Relaxed point defects in CsZnI3 (Cmc21)

Each is one defect in a periodic cell, named by the atoms that it adds and removes. Nearby atoms may have rearranged, and its site needn't be the most stable one. Unless it was free, the lattice is the bulk crystal's, which may come from another functional.

Te in place of one I atom (Cs10I29TeZn10, charge -1), relaxed in r2SCAN+rVV10:
50
Lattice="8.3846 0 -6.8908 0 14.4414 0 12.5769 7.2207 6.8908" pbc="T T T"
Zn 8.396 6.158 -5.864
I 6.43 1.95 -3.451
Cs 4.386 5.408 -3.513
Cs 12.375 5.407 -3.499
Cs 8.387 12.562 -3.483
I 12.62 12.957 -3.453
I 10.344 16.403 -3.454
Te 8.396 5.607 -3.393
I 6.183 9.337 -3.435
I 10.6 9.342 -3.444
I 14.546 9.293 -3.44
Zn 8.393 8.033 -2.743
Zn 12.595 15.461 -2.651
Zn 4.177 1.014 -2.647
I 2.221 5.231 -0.151
Cs 12.531 9.052 -0.061
I 18.74 12.454 -0.125
Cs 8.392 16.353 -0.054
I 4.179 1.468 -0.007
I 14.545 5.144 -0.021
I 8.387 8.689 -0.032
I 16.771 8.684 -0.004
Cs 4.192 9.015 -0.042
I 1.961 12.395 0.005
I 6.414 12.391 -0.021
I 10.344 12.411 -0.035
I 14.806 12.374 -0.008
I 12.597 15.911 -0.02
Cs 16.822 16.249 -0.017
I 19.007 19.619 0.012
I 6.141 5.153 0.109
I 10.645 5.176 0.09
Zn 8.384 6.222 0.801
Zn 16.763 6.178 0.791
Zn 4.192 13.406 0.8
Zn 12.583 13.409 0.79
I 10.628 9.285 3.448
I 14.552 9.295 3.428
Cs 8.384 12.616 3.378
I 12.565 12.989 3.405
I 6.424 16.51 3.441
I 10.357 16.502 3.43
I 14.797 16.494 3.423
Cs 12.598 19.827 3.439
I 16.71 20.173 3.432
I 8.398 5.771 3.466
Zn 8.388 8.27 4.238
Zn 12.582 15.471 4.292
Cs 12.58 9.216 6.862
I 12.58 15.9 6.886

Te in place of one I atom (Cs10I29TeZn10, charge +1), loosely relaxed in r2SCAN+rVV10:
50
Lattice="8.3846 0 -6.8908 0 14.4414 0 12.5769 7.2207 6.8908" pbc="T T T"
Zn 8.966 6.492 -5.693
Cs 13.013 5.329 -3.597
I 10.578 9.063 -3.452
I 14.519 9.119 -3.479
I 6.081 9.207 -3.535
Cs 8.332 12.434 -3.527
I 10.413 16.53 -3.514
I 6.417 1.943 -3.441
I 12.5 12.927 -3.441
Te 8.31 5.532 -3.299
Zn 8.247 8.121 -2.708
Zn 12.58 15.451 -2.658
Zn 4.177 0.987 -2.644
I 10.255 5.315 -0.932
I 16.817 8.689 -0.055
I 8.259 8.769 -0.072
Cs 4.191 9.137 -0.066
Cs 12.631 9.175 -0.074
Cs 8.384 16.079 -0.093
I 18.898 19.537 -0.065
I 4.177 1.451 -0.013
Cs 0.009 1.816 -0.003
I 6.202 5.005 -0.047
I 14.41 5.271 -0.02
I 0.091 8.737 0.005
I 1.931 12.409 0.015
I 6.382 12.405 -0.045
I 10.369 12.392 0.006
I 12.517 15.951 -0.018
Cs 16.67 16.315 -0.026
I 2.367 5.103 0.123
I 14.868 12.507 0.06
Zn 8.283 6.292 0.663
Zn 16.716 6.183 0.779
Zn 4.162 13.406 0.823
Zn 12.567 13.454 0.846
I 19.068 12.579 1.043
I 8.723 5.796 3.198
I 14.505 9.196 3.435
I 10.579 9.479 3.421
Cs 8.204 12.586 3.362
I 6.483 16.353 3.425
I 14.809 16.471 3.428
I 16.767 20.148 3.402
I 12.45 13.002 3.512
I 10.382 16.593 3.473
Cs 12.744 19.845 3.479
Cs 16.396 12.634 3.594
Zn 8.448 8.277 4.184
Zn 12.572 15.518 4.248

Te in place of one I atom (Cs10I29TeZn10, charge +3), relaxed in r2SCAN+rVV10:
50
Lattice="8.3846 0 -6.8908 0 14.4414 0 12.5769 7.2207 6.8908" pbc="T T T"
I 10.472 2.459 -3.716
I 6.35 2.376 -3.615
Cs 8.34 12.172 -3.573
Cs 12.957 5.565 -3.533
I 6.169 8.669 -3.45
I 10.633 8.718 -3.419
I 14.542 9.278 -3.437
I 4.415 13.103 -3.439
I 12.306 13.087 -3.444
I 14.727 16.553 -3.352
Zn 4.156 1.058 -2.503
Zn 12.559 15.497 -2.515
Zn 8.397 8.375 -2.365
Te 8.436 3.832 -2.139
I 10.519 5.178 -0.361
I 6.348 5.095 -0.315
Cs 4.022 9.156 -0.105
I 1.904 12.542 -0.071
Cs 16.789 16.335 -0.075
I 18.948 19.622 -0.051
I 14.5 5.271 0.03
Zn 0.059 6.32 -0.011
I 16.814 8.764 0.001
Cs 12.758 9.134 -0.016
I 10.332 12.211 0.011
I 14.767 12.579 -0.04
I 12.238 15.951 0.013
I 2.341 5.267 0.113
I 6.345 12.243 0.086
I 4.37 15.946 0.058
I 8.347 8.737 0.183
I 18.8 12.419 0.205
Cs 8.307 15.51 0.389
Zn 16.763 6.247 0.786
Zn 4.161 13.394 0.799
Zn 12.478 13.415 0.752
Zn 8.431 6.237 0.883
I 14.84 16.653 3.297
I 8.453 5.771 3.415
I 10.666 9.274 3.415
Cs 16.418 12.767 3.382
I 10.322 16.742 3.403
Cs 12.621 19.971 3.415
I 14.614 9.354 3.472
Cs 8.402 12.481 3.528
I 12.468 13.141 3.467
Zn 12.579 15.735 4.064
Zn 8.424 8.324 4.255
Cs 12.56 9.015 6.743
I 12.601 16.094 6.756

Te in place of one I atom (Cs10I29TeZn10, atomic moments summing to 0.6 μB), relaxed in r2SCAN+rVV10:
50
Lattice="8.3846 0 -6.8908 0 14.4414 0 12.5769 7.2207 6.8908" pbc="T T T"
I 8.377 8.677 -6.863
Zn 8.388 6.19 -5.883
Cs 12.804 5.424 -3.552
I 6.411 2.093 -3.462
I 10.423 2.219 -3.465
Cs 8.332 12.44 -3.504
I 4.233 12.976 -3.466
I 12.483 13.015 -3.452
I 6.135 9.115 -3.425
I 10.598 9.21 -3.448
I 14.522 9.251 -3.44
Te 8.403 5.636 -3.344
Zn 4.199 1.046 -2.66
Zn 12.583 15.521 -2.65
Zn 8.398 8.098 -2.608
I 6.215 5.174 -0.109
I 10.661 5.236 -0.098
Cs 8.433 16.272 -0.068
I 4.193 1.476 -0.02
I 14.577 5.119 -0.029
I 8.383 8.741 0.014
I 16.779 8.666 -0.014
Cs 4.146 9.046 -0.038
Cs 12.515 9.066 -0.044
I 1.945 12.4 -0.027
I 6.388 12.368 0.018
I 10.307 12.43 0.008
I 14.752 12.352 -0.031
I 12.59 15.915 -0.006
Cs 16.821 16.23 -0.024
I 18.996 19.565 -0.037
I 2.253 5.225 0.058
I 18.728 12.429 0.062
Zn 8.424 6.232 0.747
Zn 16.788 6.161 0.782
Zn 4.166 13.414 0.796
Zn 12.552 13.414 0.813
I 8.442 5.769 3.368
I 14.524 9.235 3.416
I 10.602 9.33 3.448
Cs 8.35 12.622 3.432
Cs 16.6 12.616 3.392
I 6.47 16.444 3.437
I 10.378 16.519 3.438
I 14.804 16.495 3.447
Cs 12.605 19.823 3.361
I 12.549 12.987 3.455
Zn 8.389 8.271 4.235
Zn 12.583 15.487 4.301
Cs 12.6 9.129 6.858

Te in place of one I atom (Cs10I29TeZn10, charge +2, atomic moments summing to 0.6 μB), relaxed in r2SCAN+rVV10:
50
Lattice="8.3846 0 -6.8908 0 14.4414 0 12.5769 7.2207 6.8908" pbc="T T T"
Zn 9.17 7.07 -5.888
I 7.194 5.358 -5.218
I 10.367 8.468 -3.887
I 10.403 16.518 -3.553
I 6.4 1.9 -3.457
Cs 12.859 5.223 -3.517
I 14.431 9.163 -3.5
Cs 8.279 12.401 -3.544
I 12.51 12.902 -3.51
I 6.191 8.933 -3.433
Zn 12.609 15.417 -2.754
Zn 4.126 1.006 -2.637
Te 8.468 5.143 -2.593
Zn 8.219 7.773 -2.396
I 10.374 5.011 -0.282
Cs 4.248 9.205 -0.162
Cs 8.365 15.924 -0.164
Cs 16.608 16.513 -0.16
I 6.271 5.142 -0.092
I 10.375 12.32 -0.12
I 6.39 12.387 -0.086
I 14.897 12.489 -0.065
I 12.572 15.896 -0.134
I 4.133 1.449 -0.02
I 2.452 5.433 0.027
I 14.389 5.352 0.003
I 8.567 8.694 0.044
I 16.73 8.806 0.028
Cs 12.694 9.165 -0.011
I 1.907 12.332 -0.002
I 18.891 19.723 -0.004
Zn 12.58 13.397 0.692
Zn 16.667 6.29 0.838
Zn 4.143 13.376 0.757
Zn 8.368 6.271 0.998
I 10.349 16.746 3.114
Cs 8.24 12.574 3.272
I 6.476 16.352 3.294
I 14.829 16.493 3.339
Cs 16.362 12.681 3.42
I 12.406 13.04 3.368
I 16.659 20.163 3.439
I 8.476 5.795 3.52
I 14.484 9.295 3.461
I 10.544 9.389 3.488
Cs 12.637 19.932 3.515
Zn 12.501 15.599 3.908
Zn 8.328 8.355 4.297
I 12.182 16.1 6.535
Cs 12.59 8.986 6.874

Li in place of one Zn atom (Cs10I30LiZn9, charge -1), relaxed in r2SCAN+rVV10:
50
Lattice="8.3846 0 -6.8908 0 14.4414 0 12.5769 7.2207 6.8908" pbc="T T T"
Li 8.391 6.281 -6.086
Cs 4.284 5.373 -3.501
Cs 12.437 5.373 -3.535
I 10.601 9.245 -3.45
I 14.548 9.27 -3.464
Cs 8.382 12.575 -3.498
I 10.332 16.426 -3.466
I 6.42 2.001 -3.444
I 8.398 5.655 -3.355
I 6.185 9.247 -3.4
I 12.596 12.96 -3.444
Zn 4.182 1.022 -2.621
Zn 8.398 8.131 -2.632
Zn 12.583 15.465 -2.64
I 2.335 5.304 -0.115
Cs 4.054 8.955 -0.085
Cs 12.554 9.026 -0.055
Cs 16.932 16.188 -0.056
Cs 8.398 16.305 -0.052
I 4.192 1.468 0.011
I 14.566 5.124 -0.018
I 8.414 8.653 0.01
I 16.779 8.691 0.001
I 6.403 12.339 -0.003
I 14.723 12.319 0.009
I 1.974 12.395 0.023
I 10.296 12.39 -0.012
I 18.626 12.524 -0.047
I 12.559 15.881 -0.021
I 19.002 19.628 0.031
I 6.215 5.123 0.098
I 10.702 5.176 0.075
Zn 8.441 6.157 0.844
Zn 16.763 6.181 0.803
Zn 4.202 13.399 0.806
Zn 12.532 13.381 0.82
I 14.814 16.477 3.318
I 10.623 9.29 3.44
I 14.55 9.273 3.43
Cs 8.399 12.609 3.44
I 12.543 12.997 3.443
I 10.338 16.497 3.358
I 8.433 5.764 3.493
I 6.41 16.524 3.463
Cs 12.617 19.795 3.47
I 16.753 20.184 3.451
Zn 8.391 8.273 4.252
Zn 12.582 15.518 4.252
Cs 12.578 9.441 6.837
I 12.581 16.061 6.792

Li in place of one Zn atom (Cs10I30LiZn9, charge +1), relaxed in r2SCAN+rVV10:
50
Lattice="8.3846 0 -6.8908 0 14.4414 0 12.5769 7.2207 6.8908" pbc="T T T"
Li 7.431 6.88 -5.366
I 6.436 9.049 -3.894
Cs 8.407 12.558 -3.531
I 12.525 12.962 -3.477
I 4.175 12.918 -3.407
I 10.296 16.434 -3.446
I 6.401 1.939 -3.348
I 8.432 5.51 -3.296
I 10.717 9.119 -3.35
Cs 12.375 5.333 -3.174
Zn 12.551 15.456 -2.67
Zn 4.134 0.986 -2.597
Zn 8.528 8.005 -2.612
Cs 4.501 9.757 -0.473
I 14.797 12.4 -0.176
Cs 16.516 16.189 -0.167
I 0.94 8.04 -0.118
I 18.72 12.592 -0.147
I 3.939 1.556 0.006
I 5.984 4.919 -0.041
I 3.307 6.267 -0.028
I 8.203 8.615 -0.043
I 16.773 8.648 0.03
Cs 12.705 9.086 -0.03
Cs 20.789 9.287 -0.02
I 10.35 12.258 -0.042
I 1.895 12.42 0.009
I 6.497 12.816 0.032
I 12.49 15.868 -0.017
Cs 8.5 16.087 0.033
I 18.856 19.446 -0.01
I 14.367 5.221 0.138
I 10.326 5.002 0.266
Zn 12.577 13.323 0.689
Zn 16.696 6.125 0.834
Zn 4.107 13.517 0.829
Zn 8.183 6.221 0.977
Cs 16.775 12.371 3.121
I 12.694 12.82 3.338
I 14.93 16.479 3.269
I 10.587 9.084 3.381
I 14.492 9.209 3.445
I 6.199 9.479 3.387
Cs 8.522 12.596 3.381
I 6.372 16.493 3.363
I 7.999 5.774 3.541
Cs 12.511 19.846 3.517
I 10.539 16.405 3.751
Zn 12.817 15.297 4.094
Zn 8.3 8.309 4.269

Li in place of one Zn atom (Cs10I30LiZn9, atomic moments summing to 0.7 μB), loosely relaxed in r2SCAN+rVV10:
50
Lattice="8.3846 0 -6.8908 0 14.4414 0 12.5769 7.2207 6.8908" pbc="T T T"
Li 7.445 6.972 -5.361
I 6.282 8.971 -3.664
Cs 8.355 12.554 -3.559
I 12.538 12.925 -3.478
I 10.365 16.456 -3.471
I 6.441 2.001 -3.433
Cs 12.564 5.412 -3.413
I 10.635 9.214 -3.403
I 14.568 9.267 -3.414
I 4.201 12.932 -3.439
I 8.517 5.538 -3.344
Zn 4.199 1.006 -2.65
Zn 12.584 15.426 -2.671
Zn 8.508 8.014 -2.576
Cs 4.425 9.378 -0.157
Cs 16.545 16.149 -0.151
I 2.575 5.93 -0.056
I 0.491 8.533 -0.146
I 14.697 12.219 -0.062
I 18.57 12.736 -0.079
I 4.083 1.509 -0.025
Cs 0.084 2.696 -0.046
I 6.162 4.96 0.026
I 14.466 5.195 0.046
I 8.312 8.59 0.006
I 16.928 8.583 0.019
Cs 12.579 8.945 -0.017
I 10.287 12.283 -0.006
I 1.938 12.365 -0.01
I 6.432 12.557 -0.005
I 12.531 15.805 -0.031
Cs 8.433 16.186 -0.041
I 18.892 19.24 0.015
I 10.597 5.095 0.124
Zn 12.525 13.279 0.763
Zn 4.128 13.444 0.8
Zn 16.783 20.506 0.796
Zn 8.337 6.089 0.86
Cs 16.783 12.502 3.306
I 14.868 16.53 3.291
I 10.624 9.255 3.435
I 14.559 9.252 3.409
Cs 8.374 12.584 3.415
I 12.616 12.932 3.427
I 6.412 16.446 3.377
I 8.326 5.713 3.496
I 10.393 16.461 3.517
Cs 12.543 19.872 3.507
Zn 12.675 15.456 4.126
Zn 8.408 8.232 4.271

Li in place of one Zn atom (Cs10I30LiZn9, charge +2, atomic moments summing to 0.7 μB), relaxed in r2SCAN+rVV10:
50
Lattice="8.3846 0 -6.8908 0 14.4414 0 12.5769 7.2207 6.8908" pbc="T T T"
Li 7.332 6.922 -5.305
I 6.419 9.079 -3.859
I 14.579 9.497 -3.483
Cs 8.389 12.56 -3.542
I 12.53 12.985 -3.46
I 6.38 1.967 -3.366
I 10.708 9.102 -3.363
I 4.205 12.919 -3.392
I 10.271 16.423 -3.448
I 8.394 5.507 -3.309
Cs 12.389 5.348 -3.17
Zn 12.54 15.495 -2.656
Zn 4.131 0.982 -2.58
Zn 8.516 8.007 -2.6
Cs 4.495 9.724 -0.412
I 14.818 12.404 -0.318
I 18.505 12.695 -0.155
Cs 16.502 16.346 -0.179
I 0.87 7.918 -0.12
I 10.434 12.217 -0.112
I 3.965 1.562 0.015
I 5.994 4.929 -0.028
I 3.307 6.218 -0.003
I 8.217 8.621 -0.027
I 16.759 8.667 0.046
Cs 12.67 8.977 -0.017
Cs 20.773 9.234 -0.015
I 1.933 12.435 0.031
I 6.53 12.803 0.006
I 12.51 15.867 -0.001
Cs 8.502 16.104 0.023
I 18.892 19.492 -0.004
I 14.392 5.232 0.147
I 10.35 5.018 0.24
Zn 12.604 13.339 0.703
Zn 16.719 6.137 0.849
Zn 4.155 13.526 0.835
Zn 8.214 6.226 0.984
Cs 16.718 12.374 3.203
Cs 8.555 12.599 3.261
I 12.721 12.805 3.315
I 6.352 16.51 3.346
I 14.938 16.472 3.292
I 10.583 9.115 3.402
I 8.029 5.785 3.55
I 14.477 9.176 3.457
Cs 12.503 19.838 3.525
I 10.53 16.375 3.736
Zn 12.815 15.302 4.085
Zn 8.297 8.319 4.286

Li in place of one Zn atom (Cs10I30LiZn9, charge +3), loosely relaxed in r2SCAN+rVV10:
50
Lattice="8.3846 0 -6.8908 0 14.4414 0 12.5769 7.2207 6.8908" pbc="T T T"
Li 9.904 7.483 -5.579
I 6.36 9.206 -3.672
I 14.465 9.461 -3.47
Cs 8.263 12.67 -3.544
I 12.326 12.835 -3.474
I 10.15 16.439 -3.497
I 6.197 1.95 -3.396
I 4.244 12.754 -3.435
I 10.671 8.557 -3.287
Cs 12.513 5.021 -3.093
Zn 4.026 0.81 -2.657
Zn 12.365 15.377 -2.679
I 7.933 5.405 -2.617
Zn 16.411 8.144 -2.486
Zn 8.267 8.028 -2.435
I 5.593 5.415 -0.836
I 14.859 12.508 -0.374
Cs 4.5 9.368 -0.339
I 10.394 11.987 -0.286
I 20.232 14.507 -0.209
I 18.903 19.737 -0.158
I 1.991 12.569 -0.06
I 6.565 12.625 -0.06
I 12.344 15.77 -0.054
Cs 16.534 16.331 -0.107
I 3.82 1.369 -0.016
Cs 12.722 8.924 -0.02
Cs 20.681 8.893 -0.003
I 0.688 10.005 0.036
Cs 8.307 16.556 -0.025
I 14.528 5.114 0.098
I 8.131 8.727 0.074
I 16.654 8.73 0.071
I 2.833 5.366 0.213
I 10.687 5.332 0.331
Zn 12.514 13.19 0.494
Zn 16.735 6.173 0.857
Zn 4.511 13.561 1.041
Zn 9.242 6.953 1.631
Cs 16.235 12.13 3.037
I 12.366 12.505 3.134
Cs 8.439 12.601 3.209
I 10.415 8.752 3.336
I 6.256 16.237 3.325
I 14.778 15.878 3.45
I 10.31 16.332 3.435
I 7.897 5.661 3.454
I 14.27 8.826 3.495
Cs 12.748 19.358 3.461
Zn 12.426 14.986 3.987
